Relaxed structures: amorphous Ge16Te68Se16

A learned potential made each cell by melting and quenching, and DFT then relaxed it at 0 K.

A cell of the glass, with its volume free (16 Ge, 16 Se and 68 Te atoms), relaxed in r2SCAN+rVV10:
100
Lattice="15.1832 0 0 0 15.1832 0 0 0 15.1832" pbc="T T T"
Te 2.003 2.793 0.212
Te 13.779 7.415 0.206
Te 9.151 3.86 0.433
Se 1.781 10.488 0.637
Ge 10.318 12.291 0.755
Te 5.731 1.191 1.026
Te 6.512 7.587 1.192
Te 7.243 10.292 1.23
Te 10.402 9.769 1.422
Se 12.349 13.232 1.618
Te 10.53 1.624 1.656
Te 8.269 13.514 1.834
Te 10.458 5.901 1.86
Ge 2.664 14.208 2.006
Te 14.071 3.884 2.246
Te 13.124 9.965 2.353
Se 0.31 13.958 2.356
Ge 14.433 6.519 2.57
Se 3.58 1.097 2.692
Te 1.847 6.721 2.724
Ge 2.903 10.684 2.785
Se 4.11 12.687 3.112
Ge 11.876 2.957 3.479
Se 4.373 8.946 3.513
Se 4.751 4.553 3.683
Te 8.799 5.8 4.122
Te 9.881 13.769 4.147
Te 12.895 7.917 4.187
Te 7.341 1.612 4.342
Se 1.527 2.948 4.316
Se 1.021 10.544 4.256
Te 6.262 10.479 4.43
Ge 0.233 12.794 4.457
Ge 2.611 5.052 4.614
Te 13.107 1.27 5.072
Se 13.258 12.341 5.32
Te 10.576 4.109 5.431
Ge 5.702 3.271 5.463
Ge 14.959 2.953 5.903
Te 1.555 14.498 5.884
Te 10.658 9.849 6.045
Se 14.385 5.265 6.066
Te 8.908 12.163 6.157
Te 8.792 1.468 6.646
Te 4.799 14.62 6.644
Te 8.577 8.153 6.746
Te 5.279 6.976 6.824
Te 5.019 10.495 6.921
Te 7.108 4.815 7.058
Te 2.803 5.828 7.116
Te 4.128 2.04 7.215
Te 14.841 9.393 7.455
Te 13.002 13.564 7.754
Te 7.327 14.504 7.889
Se 11.465 6.378 8.206
Te 0.584 2.251 8.27
Ge 13.509 5.145 8.32
Te 7.372 10.071 8.441
Te 0.792 13.548 8.363
Te 1.704 10.861 8.521
Te 13.08 2.63 8.97
Te 10.322 13.838 9.016
Ge 14.297 8.267 9.734
Se 15.181 6.058 9.789
Te 10.459 10.14 9.777
Ge 11.849 7.928 9.977
Te 3.59 8.509 10.109
Te 6.447 3.537 10.226
Te 12.441 14.853 10.563
Te 5.466 11.694 10.728
Te 10.381 2.931 10.934
Te 8.546 5.151 11.029
Te 13.791 12.286 10.999
Te 7.087 13.816 11.3
Te 2.87 12.469 11.593
Te 12.492 4.576 11.757
Te 14.935 9.514 11.941
Ge 2.397 9.898 11.869
Te 7.13 7.867 12.14
Se 4.212 1.084 12.267
Te 9.269 9.834 12.262
Te 11.209 7.01 12.363
Te 15.06 1.024 12.493
Te 4.105 6.003 12.45
Ge 5.961 2.694 12.639
Te 1.269 3.411 12.802
Te 10.572 12.937 13.402
Te 14.889 12.819 13.517
Te 1.628 6.489 13.737
Te 7.844 1.381 13.909
Te 6.058 10.844 13.9
Se 5.318 4.428 14.148
Te 6.709 13.596 14.108
Te 3.175 8.9 14.33
Te 13.037 1.335 14.53
Te 8.393 6.849 14.507
Ge 12.73 13.88 14.536
Ge 3.695 0.982 14.566
Te 13.156 4.564 14.806
Se 2.843 13.963 14.847

A cell of the glass, with its volume free (16 Ge, 16 Se and 68 Te atoms), relaxed in r2SCAN+rVV10:
100
Lattice="15.1352 0 0 0 15.1352 0 0 0 15.1352" pbc="T T T"
Te 13.145 0.818 0.079
Te 8.158 7.495 0.179
Se 2.423 10.267 0.172
Te 6.336 11.249 0.207
Te 10.306 11.841 0.186
Ge 5.189 13.574 0.322
Te 0.741 1.281 0.561
Se 0.681 5.323 0.808
Ge 2.049 12.53 0.873
Te 3.669 2.639 1
Te 7.85 3.047 0.978
Ge 2.995 5.224 1.347
Ge 14.058 10.482 1.385
Te 14.781 12.962 1.769
Te 7.14 5.673 2.061
Te 12.06 7.177 2.103
Te 8.34 12.789 2.242
Te 11.626 10.427 2.255
Te 3.74 13.668 2.504
Se 9.651 2.049 2.578
Te 5.087 8.163 2.734
Te 13.224 4.637 2.806
Te 0.202 8.717 2.901
Te 5.551 2.143 2.97
Te 14.901 1.635 3.179
Te 3.478 6.13 3.729
Te 12.058 14.737 3.804
Te 2.101 10.404 3.904
Te 9.557 5.383 4.04
Te 8.228 8.635 4.269
Te 1.44 3.379 4.46
Te 6.935 11.086 4.583
Te 9.833 13.26 4.624
Te 8.483 1.462 4.785
Te 3.46 1.418 4.936
Te 11.992 4.334 5.23
Te 10.668 9.102 5.501
Te 7.702 4.109 5.601
Se 13.345 11.241 5.556
Te 5.645 14.246 5.651
Ge 0.592 11.42 5.81
Ge 13.292 13.629 5.861
Te 14.469 6.964 6.333
Te 0.725 13.961 6.299
Te 6.551 7.189 6.625
Te 5.225 9.972 6.701
Te 4.281 3.629 6.946
Te 3.861 12.583 6.923
Te 1.773 7.967 7.054
Se 14.626 1.76 7.409
Se 11.726 14.157 7.659
Te 6.847 0.364 7.857
Se 1.241 10.324 7.858
Ge 9.995 9.16 8
Te 10.802 3.025 8.3
Se 13.642 5.58 8.301
Te 8.92 11.556 8.279
Ge 12.576 1.105 8.457
Te 4.806 6.055 8.67
Te 4.55 1.621 8.817
Te 8.744 6.995 8.834
Se 12.207 9.336 8.894
Ge 0.338 1.342 9.648
Ge 12.646 7.19 9.791
Te 5.185 9.62 9.775
Se 13.862 12.073 9.773
Te 6.781 4.472 9.949
Se 1.857 14.635 10.071
Te 9.058 2.031 10.156
Te 1.768 3.429 10.264
Ge 7.366 11.01 10.275
Se 13.393 1.013 10.718
Te 10.559 6.237 11.018
Ge 0.522 12.914 11.04
Te 10.55 13.793 11.223
Se 1.741 10.878 11.258
Se 14.329 7.674 11.417
Te 6.551 13.188 11.435
Ge 12.728 12.42 11.855
Te 8.763 9.838 12.152
Te 7.301 5.767 12.342
Te 10.363 2.821 12.596
Te 2.539 6.709 12.554
Te 5.113 9.499 12.614
Te 6.019 1.552 12.655
Te 13.563 5.618 12.814
Te 1.58 2.592 12.945
Se 14.516 13.497 13.045
Ge 3.13 11.055 13.147
Te 12.016 10.199 13.184
Ge 8.108 12.159 13.434
Te 10.322 0.158 13.51
Ge 0.858 5.052 13.595
Te 3.115 13.674 13.731
Te 5.603 4.082 13.852
Se 14.321 9.748 14.263
Te 7.171 15.121 14.624
Te 10.802 6.767 14.772
Te 4.138 7.013 14.904
Te 12.276 3.397 15.068

A cell of the glass, with its volume free (16 Ge, 16 Se and 68 Te atoms), relaxed in r2SCAN+rVV10:
100
Lattice="15.1388 0 0 0 15.1388 0 0 0 15.1388" pbc="T T T"
Te 12.805 12.272 0.081
Te 2.86 1.974 0.184
Se 10.181 4.548 0.348
Te 9.445 10.707 0.344
Se 7.321 2.061 0.544
Te 13.439 8.93 0.635
Te 11.459 0.824 0.68
Te 6.693 6.57 0.812
Se 14.914 13.716 0.753
Te 3.256 13.526 1.055
Ge 2.468 11.06 1.183
Te 4.325 9.267 1.439
Te 0.482 2.014 1.658
Te 6.72 11.865 1.705
Te 8.892 13.768 1.904
Te 13.854 6.726 2.197
Te 12.071 2.803 2.574
Te 8.499 9.481 2.655
Te 1.346 4.853 2.945
Ge 14.944 12.703 2.893
Te 7.438 2.638 2.984
Se 0.908 10.603 2.951
Te 10.248 7.16 3.14
Se 12.623 12.36 3.263
Te 4.755 13.024 3.343
Se 3.705 1.641 3.779
Ge 1.362 1.071 3.97
Te 1.812 7.508 4.002
Te 8.141 0.079 4.059
Te 12.875 0.87 4.393
Ge 3.184 3.866 4.513
Te 5.369 5.296 4.522
Se 1.061 13.909 4.54
Te 12.913 8.011 4.71
Te 9.585 11.335 5.012
Se 5.38 9.135 5.074
Ge 12.308 10.875 5.253
Te 8.837 7.129 5.548
Ge 3.945 7.283 5.462
Te 0.127 2.411 5.862
Te 6.548 12.593 6.125
Te 10.753 1.247 6.239
Te 0.054 8.857 6.309
Te 5.966 1.553 6.7
Se 2.349 3.598 6.712
Te 8.536 3.998 6.916
Ge 5.051 10.585 6.92
Te 4.46 14.392 6.852
Se 2.789 11.214 7.05
Te 12.425 5.143 7.067
Te 10.693 13.112 7.117
Te 10.62 7.985 7.52
Se 3.149 6.759 7.684
Te 6.884 5.818 8.216
Te 9.513 10.781 8.172
Te 12.273 2.466 8.295
Te 13.848 10.318 8.305
Te 8.19 1.647 8.443
Te 14.347 6.13 8.742
Se 5.867 9.54 8.915
Te 1.908 0.577 9.188
Te 0.388 13.328 9.155
Ge 3.981 8.212 9.362
Ge 2.663 12.02 9.39
Te 4.217 3.13 9.823
Te 5.242 13.197 9.856
Te 8.825 6.666 9.96
Te 12.927 8.211 9.981
Te 8.057 13.747 10.034
Te 11.448 14.918 10.001
Te 1.873 9.514 10.385
Te 13.837 3.379 10.943
Te 10.534 10.505 10.929
Te 2.605 5.011 11.221
Te 4.674 6.856 11.499
Te 11.412 4.643 11.554
Ge 2.781 0.356 11.671
Ge 11.341 12.883 11.668
Te 13.468 0.761 11.893
Te 5.081 1.595 11.943
Te 9.015 1.912 12.337
Te 8.204 5.328 12.376
Ge 4.88 12.669 12.37
Ge 8.195 14.546 12.51
Te 13.754 12.51 12.574
Se 2.585 13.309 12.684
Ge 3.147 9.305 12.782
Te 0.203 6.712 12.866
Se 5.278 10.386 12.981
Te 1.158 1.879 13.089
Te 7.8 7.752 13.721
Se 10.046 13.502 13.656
Se 6.22 14.087 13.803
Ge 11.839 5.519 13.995
Te 1.135 10.483 14.143
Te 11.054 8.047 14.593
Te 14.353 4.905 14.682
Te 4.471 5.492 14.758
Ge 9.564 2.325 14.851
Te 2.565 7.658 14.929

A cell of the glass, with its volume free (16 Ge, 16 Se and 68 Te atoms), relaxed in r2SCAN+rVV10:
100
Lattice="15.1906 0 0 0 15.1906 0 0 0 15.1906" pbc="T T T"
Ge 10.587 11.72 0.037
Te 4.906 9.769 0.122
Se 7.137 14.406 0.1
Se 9.249 9.842 0.487
Se 2.928 6.024 0.693
Te 10.467 3.358 0.847
Te 5.165 2.706 0.873
Te 13.974 14.214 0.896
Ge 9.312 14.959 1.015
Te 3.57 0.318 1.097
Te 14.575 1.748 1.263
Te 1.977 12.597 1.521
Se 14.45 5.119 1.572
Te 12.748 9.401 1.995
Se 10.26 13.014 1.986
Te 0.392 9.212 2.076
Te 7.08 5.429 2.441
Te 9.644 6.351 3.035
Te 9.363 1.314 3.18
Ge 15.052 6.869 3.173
Te 2.165 0.984 3.328
Se 3.379 8.222 3.327
Te 4.039 12.199 3.311
Te 6.529 1.135 3.367
Te 14.682 13.279 3.432
Te 12.881 1.456 3.473
Se 7.161 9.184 3.914
Te 12.671 4.251 4.071
Ge 1.94 6.652 4.521
Te 12.918 7.384 4.512
Ge 3.101 10.183 4.699
Se 2.768 4.454 4.831
Ge 6.99 4.68 4.937
Te 7.539 13.064 5.065
Te 12.334 13.119 5.095
Ge 8.861 7.884 5.231
Te 0.535 10.195 5.279
Te 10.436 10.2 5.501
Te 3.201 14.612 5.465
Te 9.531 4.262 5.584
Te 5.828 2.433 5.668
Ge 6.774 10.665 5.685
Te 15.156 1.5 5.88
Te 5.936 6.689 6.255
Te 11.437 0.149 6.463
Te 14.235 4.094 6.515
Se 1.73 7.263 6.813
Te 4.507 10.343 6.905
Se 2.348 1.424 7.033
Ge 2.636 5.058 7.162
Te 6.585 13.992 7.431
Te 12.555 9.811 7.546
Te 8.524 10.105 7.715
Te 14.777 13.179 7.925
Te 8.482 3.13 8.013
Te 11.294 7.257 8.132
Te 1.269 10.688 8.065
Te 5.021 4.987 8.219
Te 13.455 0.586 8.368
Te 1.175 3.797 8.904
Te 8.448 12.663 9.096
Se 4.866 1.623 9.345
Te 9.655 5.068 9.645
Se 3.269 13.266 9.636
Te 14.573 9.288 9.66
Te 3.826 7.881 9.926
Te 6.631 8.43 9.921
Te 0.508 6.573 10.013
Ge 0.945 13.635 10.1
Te 11.172 2.782 10.342
Te 11.81 14.462 10.474
Ge 3.364 0.258 10.569
Se 1.058 0.737 10.841
Te 12.084 7.459 10.8
Te 8.332 0.132 11.191
Ge 6.09 1.484 11.418
Te 2.966 9.995 11.512
Te 10.644 9.629 11.784
Te 13.161 3.725 11.97
Te 5.941 12.139 12.045
Te 15.185 12.283 12.12
Te 4.718 5.105 12.31
Te 7.039 3.661 12.386
Te 6.759 9.15 12.633
Te 13.583 14.491 12.553
Se 4.355 0.512 12.729
Te 0.013 7.048 12.888
Se 10.104 12.861 13.183
Ge 7.818 13.592 13.154
Te 11.034 4.736 13.611
Te 7.907 6.818 13.811
Te 2.773 8.465 13.819
Se 1.391 3.335 13.969
Ge 10.012 8.32 13.991
Te 4.221 12.221 14.321
Te 10.779 1.052 14.493
Ge 3.626 4.105 14.5
Ge 0.809 5.456 14.912
Te 13.078 11.11 14.883
Te 12.003 6.992 15.102

A cell of the glass, with its volume free (16 Ge, 16 Se and 68 Te atoms), relaxed in r2SCAN+rVV10:
100
Lattice="15.1539 0 0 0 15.1539 0 0 0 15.1539" pbc="T T T"
Te 10.732 4.889 0.083
Ge 12.398 9.468 0.378
Ge 6.385 7.857 0.638
Se 12.444 11.836 0.828
Te 4.651 5.868 0.88
Ge 10.227 7.311 0.989
Se 8.558 11.858 0.967
Te 5.383 1.97 1.335
Te 0.016 14.315 1.391
Se 5.276 9.794 1.554
Te 0.963 3.853 1.789
Te 9.572 2.519 1.951
Te 14.218 5.845 2.222
Se 8.168 7.29 2.18
Se 11.913 8.264 2.414
Te 12.316 2.011 2.645
Te 5.561 14.805 2.875
Te 14.904 10.38 3.004
Te 8.921 -0.001 3.109
Ge 4.06 6.44 3.329
Se 2.247 7.971 3.343
Te 1.439 12.914 3.312
Te 2.985 0.26 3.832
Ge 12.633 4.385 3.818
Ge 5.984 9.523 3.791
Te 11.51 13.059 3.938
Te 15.027 1.681 4.107
Te 8.491 10.181 4.202
Te 10.154 5.408 4.325
Te 3.311 4.262 4.557
Se 5.857 7.305 4.642
Te 6.833 3.116 4.67
Se 4.655 11.184 4.898
Te 13.302 11.116 5.076
Ge 8.599 1.31 5.364
Te 14.041 7.433 5.631
Ge 1.506 7.6 5.582
Te 14.33 3.775 5.748
Te 11.09 2.095 5.951
Te 9.946 7.475 6.079
Te 15.023 13.16 6.366
Te 7.661 11.604 6.451
Te 10.983 13.834 6.54
Te 3.668 0.982 6.798
Te 2.805 5.711 6.821
Se 1.8 9.488 6.954
Ge 4.119 10.038 6.956
Te 7.22 4.39 7.07
Te 7.562 0.119 7.5
Te 0.96 0.75 7.472
Te 10.116 11.425 7.691
Te 6.132 8.65 7.979
Te 13.521 6.234 8.29
Te 10.314 3.199 8.366
Te 13.271 8.985 8.38
Se 3.822 11.823 8.515
Ge 6.722 2.335 8.655
Te 9.425 6.505 8.792
Te 13.578 12.787 8.753
Te 4.238 2.135 9.464
Te 12.698 2.423 9.739
Te 8.893 8.972 9.809
Te 4.321 7.926 10.013
Te 5.54 14.562 10.237
Te 1.053 0.827 10.293
Ge 3.409 10.414 10.453
Te 6.788 11.906 10.483
Se 1.086 9.92 10.604
Ge 0.173 12.125 10.59
Te 6.516 5.383 10.75
Se 1.991 13.695 10.832
Te 7.915 2.859 11.004
Te 12.108 6.209 10.973
Te 12.01 8.892 10.996
Te 9.292 15.016 11.004
Te 0.455 6.122 11.56
Ge 8.211 12.991 12.344
Te 11.946 2.655 12.376
Ge 8.464 6.626 12.393
Ge 11.303 0.103 12.701
Te 4.505 4.647 12.702
Te 2.89 6.919 12.666
Te 4.362 11.439 12.733
Se 10.262 11.817 12.675
Te 13.871 12.012 12.737
Se 13.594 14.529 12.723
Te 4.825 15.003 12.915
Te 1.807 2.253 13.334
Te 6.79 8.528 13.343
Te 6.51 1.992 13.865
Te 14.515 6.11 14.106
Se 10.428 8.817 14.313
Te 8.085 4.826 14.428
Te 14.723 8.923 14.513
Te 1.858 14.302 14.476
Te 2.298 11.449 14.59
Te 6.899 13.26 14.644
Te 14.717 2.8 14.769
Ge 10.436 12.588 14.933
Se 10.498 14.981 14.939

A cell of the glass, with its volume free (16 Ge, 16 Se and 68 Te atoms), relaxed in r2SCAN+rVV10:
100
Lattice="15.2628 0 0 0 15.2628 0 0 0 15.2628" pbc="T T T"
Te 13.191 12.162 0.243
Te 13.948 5.663 0.565
Te 8.572 1.816 0.897
Te 10.932 3.411 1.043
Ge 12.334 7.714 1.115
Te 3.831 9.951 1.103
Se 7.362 7.907 1.262
Te 3.31 6.036 1.373
Te 4.403 2.646 1.99
Te 7.894 14.125 2.008
Se 13.639 9.297 2.299
Te 1.624 11.244 2.279
Se 10.029 10.616 2.364
Se 10.678 6.642 2.461
Te 6.052 11.966 2.497
Ge 9.108 8.466 2.723
Ge 6.837 2.533 2.846
Ge 14.772 5.498 3.059
Te 1.83 4.427 3.245
Te 3.91 0.285 3.45
Te 14.552 13.389 3.362
Te 7.91 4.684 3.842
Te 12.107 14.751 3.809
Ge 14.495 7.806 3.943
Te 13.154 3.798 4.189
Te 5.657 6.152 4.351
Te 9.711 1.358 4.502
Te 6.842 0.564 4.577
Te 1.507 8.823 4.704
Ge 9.915 10.712 4.752
Se 8.723 8.662 5.097
Te 5.769 11.199 5.127
Te 0.905 1.572 5.419
Te 3.385 12.711 5.455
Se 12.85 7.648 5.671
Se 12.105 11.011 5.712
Te 8.784 12.806 5.813
Te 0.457 14.044 5.766
Ge 11.344 13.282 5.858
Te 3.692 1.809 6.072
Ge 12.879 5.335 6.244
Se 1.585 7.042 6.562
Te 10.564 2.151 7.008
Te 10.405 4.908 7.006
Te 5.856 6.417 7.095
Te 3.417 14.177 7.822
Te 14.846 2.064 7.879
Te 12.278 14.355 8.029
Te 14.746 4.794 8.075
Te 7.963 9.83 8.063
Te 5.632 3.898 8.183
Te 8.116 15.197 8.159
Te 3.971 9.695 8.3
Se 3.192 3.268 8.366
Ge 1.641 8.539 8.44
Te 15.005 10.311 8.768
Te 9.243 7.559 9.031
Te 6.328 13.386 9.129
Te 13.279 8.158 9.153
Te 11.77 12.009 9.394
Te 3.062 11.886 9.655
Te 8.789 1.891 10.158
Te 11.99 4.74 10.282
Se 1.728 7.175 10.422
Te 7.983 11.416 10.361
Te 6.944 6.148 10.698
Se 12.52 1.154 11.053
Se 5.36 2.041 11.209
Ge 14.763 7.545 11.201
Se 2.667 14.698 11.423
Te 10.367 8.403 11.484
Se 10.805 12.888 11.586
Se 14.575 13.194 11.726
Te 15.02 2.078 12.239
Te 9.913 4.283 12.201
Ge 12.58 14.384 12.217
Te 8.716 0.164 12.308
Te 13.798 5.394 12.286
Te 5.686 11.445 12.499
Ge 0.63 14.928 12.642
Ge 3.708 1.142 12.693
Te 5 5.262 12.678
Te 7.843 7.987 12.694
Ge 6.669 1.516 13.125
Te 14.542 9.171 13.187
Te 1.672 10.868 13.326
Te 11.613 2.645 13.736
Te 2.087 2.778 13.831
Te 4.15 7.667 14.071
Se 5.127 0.168 14.364
Te 6.949 3.813 14.443
Te 7.64 10.867 14.405
Te 10.853 8.94 14.612
Te 4.066 12.25 14.705
Te 1.368 7.001 14.789
Te 12.486 14.749 14.83
Te 9.152 13.114 14.856
Ge 9.099 6.779 15.042
Ge 0.558 12.255 15.248
Te 1.273 14.774 15.185
